Relaxed surfaces of Ti2MoC3 (Pnma)

Miller indices refer to the conventional cell with roughly a = 6.1 Å, b = 4.3 Å, c = 9.2 Å. A slab's termination, or an adsorbate's site, needn't be the most stable one. Unless it was free, the lattice is the bulk crystal's, which may come from another functional.

A (010) slab with H added as an adsorbate (24 C, 1 H, 8 Mo and 16 Ti atoms), relaxed in r2SCAN with the first 24 atoms held:
49
Lattice="6.1276 0 0 0 9.186 0 0 0 21.1911" pbc="T T F"
C 0.768 2.302 6.065
C 3.832 2.291 6.065
C 0.766 5.355 6.091
C 3.831 5.362 6.079
C 0.768 8.417 6.079
C 3.83 8.424 6.091
Ti 2.293 0.761 6.19
Ti 5.357 3.832 6.19
Ti 2.304 6.891 6.177
Ti 5.368 6.888 6.177
Mo 5.344 0.794 6.274
Mo 2.281 3.799 6.274
C 2.292 0.772 8.24
C 5.351 0.782 8.21
C 2.287 3.811 8.21
C 5.356 3.821 8.24
C 2.303 6.889 8.238
C 5.366 6.89 8.238
Ti 0.736 2.303 8.304
Ti 3.8 2.29 8.304
Ti 0.756 5.372 8.296
Mo 3.86 5.42 8.326
Mo 0.796 8.359 8.326
Ti 3.82 8.407 8.296
Ti 2.312 0.774 10.379
Mo 5.34 0.82 10.354
Mo 2.27 3.77 10.359
Ti 5.377 3.806 10.401
Ti 2.328 6.901 10.378
Ti 5.389 6.886 10.385
C 3.837 8.415 10.444
C 0.764 2.294 10.456
C 3.828 2.298 10.455
C 0.768 5.364 10.454
C 3.837 5.379 10.48
C 0.776 8.403 10.475
Mo 3.806 5.443 12.412
Mo 0.773 8.386 12.413
Ti 0.799 2.256 12.497
Ti 3.797 2.265 12.491
Ti 0.793 5.383 12.481
Ti 3.839 8.434 12.49
C 2.297 0.771 12.593
C 5.363 0.765 12.619
C 2.295 3.835 12.621
C 2.298 6.904 12.636
C 5.354 6.898 12.624
C 5.355 3.84 12.673
H 5.521 3.552 13.745

A (010) slab with OH added as an adsorbate (24 C, 1 H, 8 Mo, 1 O and 16 Ti atoms), relaxed in r2SCAN with the first 24 atoms held:
50
Lattice="6.1276 0 0 0 9.186 0 0 0 21.1911" pbc="T T F"
C 0.768 2.302 6.065
C 3.832 2.291 6.065
C 0.766 5.355 6.091
C 3.831 5.362 6.079
C 0.768 8.417 6.079
C 3.83 8.424 6.091
Ti 2.293 0.761 6.19
Ti 5.357 3.832 6.19
Ti 2.304 6.891 6.177
Ti 5.368 6.888 6.177
Mo 5.344 0.794 6.274
Mo 2.281 3.799 6.274
C 2.292 0.772 8.24
C 5.351 0.782 8.21
C 2.287 3.811 8.21
C 5.356 3.821 8.24
C 2.303 6.889 8.238
C 5.366 6.89 8.238
Ti 0.736 2.303 8.304
Ti 3.8 2.29 8.304
Ti 0.756 5.372 8.296
Mo 3.86 5.42 8.326
Mo 0.796 8.359 8.326
Ti 3.82 8.407 8.296
Ti 2.289 0.788 10.416
Mo 5.383 0.851 10.367
Mo 2.208 3.73 10.384
Ti 5.379 3.799 10.415
Ti 2.326 6.893 10.383
Ti 5.391 6.88 10.384
C 3.826 8.411 10.441
C 0.761 2.293 10.46
C 3.82 2.295 10.453
C 0.765 5.36 10.451
C 3.839 5.371 10.469
C 0.775 8.404 10.486
Mo 3.852 5.383 12.407
Mo 0.771 8.39 12.423
Ti 3.823 2.293 12.51
Ti 0.769 5.357 12.503
Ti 3.827 8.425 12.49
C 2.308 0.746 12.606
C 5.355 0.754 12.603
C 2.301 3.832 12.585
C 5.342 3.845 12.604
C 2.295 6.889 12.619
C 5.356 6.884 12.617
Ti 0.756 2.289 12.905
O 0.758 2.283 14.742
H 1.357 1.789 15.305

A (010) slab with OH added as an adsorbate (24 C, 1 H, 8 Mo, 1 O and 16 Ti atoms), relaxed in r2SCAN with the first 24 atoms held:
50
Lattice="6.1276 0 0 0 9.186 0 0 0 21.1911" pbc="T T F"
C 0.768 2.302 6.065
C 3.832 2.291 6.065
C 0.766 5.355 6.091
C 3.831 5.362 6.079
C 0.768 8.417 6.079
C 3.83 8.424 6.091
Ti 2.293 0.761 6.19
Ti 5.357 3.832 6.19
Ti 2.304 6.891 6.177
Ti 5.368 6.888 6.177
Mo 5.344 0.794 6.274
Mo 2.281 3.799 6.274
C 2.292 0.772 8.24
C 5.351 0.782 8.21
C 2.287 3.811 8.21
C 5.356 3.821 8.24
C 2.303 6.889 8.238
C 5.366 6.89 8.238
Ti 0.736 2.303 8.304
Ti 3.8 2.29 8.304
Ti 0.756 5.372 8.296
Mo 3.86 5.42 8.326
Mo 0.796 8.359 8.326
Ti 3.82 8.407 8.296
Ti 2.303 0.791 10.42
Mo 5.309 0.851 10.412
Mo 2.28 3.726 10.377
Ti 5.37 3.808 10.421
C 0.771 5.366 10.433
Ti 2.321 6.898 10.376
Ti 5.389 6.893 10.37
C 3.824 8.414 10.441
C 0.757 2.3 10.495
C 3.82 2.298 10.49
C 3.839 5.376 10.467
C 0.777 8.406 10.463
Mo 3.856 5.399 12.404
Mo 0.784 8.37 12.402
C 5.355 0.678 12.482
C 5.366 3.939 12.492
Ti 0.775 5.363 12.478
Ti 3.822 8.405 12.488
C 2.285 0.763 12.638
C 2.295 6.892 12.614
C 5.359 6.886 12.608
Ti 0.699 2.294 12.662
Ti 3.862 2.293 12.698
C 2.3 3.81 12.672
O 5.237 2.27 14.326
H 5.228 3.111 14.798

A (010) slab (24 C, 8 Mo and 16 Ti atoms), relaxed in r2SCAN with the first 24 atoms held:
48
Lattice="6.1276 0 0 0 9.186 0 0 0 21.1911" pbc="T T F"
C 0.768 2.302 6.065
C 3.832 2.291 6.065
C 0.766 5.355 6.091
C 3.831 5.362 6.079
C 0.768 8.417 6.079
C 3.83 8.424 6.091
Ti 2.293 0.761 6.19
Ti 5.357 3.832 6.19
Ti 2.304 6.891 6.177
Ti 5.368 6.888 6.177
Mo 5.344 0.794 6.274
Mo 2.281 3.799 6.274
C 2.292 0.772 8.24
C 5.351 0.782 8.21
C 2.287 3.811 8.21
C 5.356 3.821 8.24
C 2.303 6.889 8.238
C 5.366 6.89 8.238
Ti 0.736 2.303 8.304
Ti 3.8 2.29 8.304
Ti 0.756 5.372 8.296
Mo 3.86 5.42 8.326
Mo 0.796 8.359 8.326
Ti 3.82 8.407 8.296
Ti 2.307 0.779 10.396
Mo 5.333 0.828 10.362
Mo 2.266 3.766 10.362
Ti 5.371 3.814 10.396
Ti 2.327 6.896 10.388
Ti 5.391 6.883 10.388
C 0.76 2.297 10.455
C 3.823 2.296 10.454
C 0.77 5.366 10.451
C 3.84 5.375 10.481
C 0.776 8.404 10.482
C 3.834 8.415 10.451
Mo 3.845 5.388 12.419
Mo 0.78 8.393 12.419
Ti 0.758 2.299 12.515
Ti 3.822 2.294 12.514
Ti 0.769 5.356 12.501
Ti 3.832 8.424 12.501
C 2.296 0.763 12.6
C 5.361 0.768 12.614
C 2.296 3.825 12.612
C 5.359 3.831 12.6
C 2.295 6.895 12.626
C 5.359 6.884 12.626
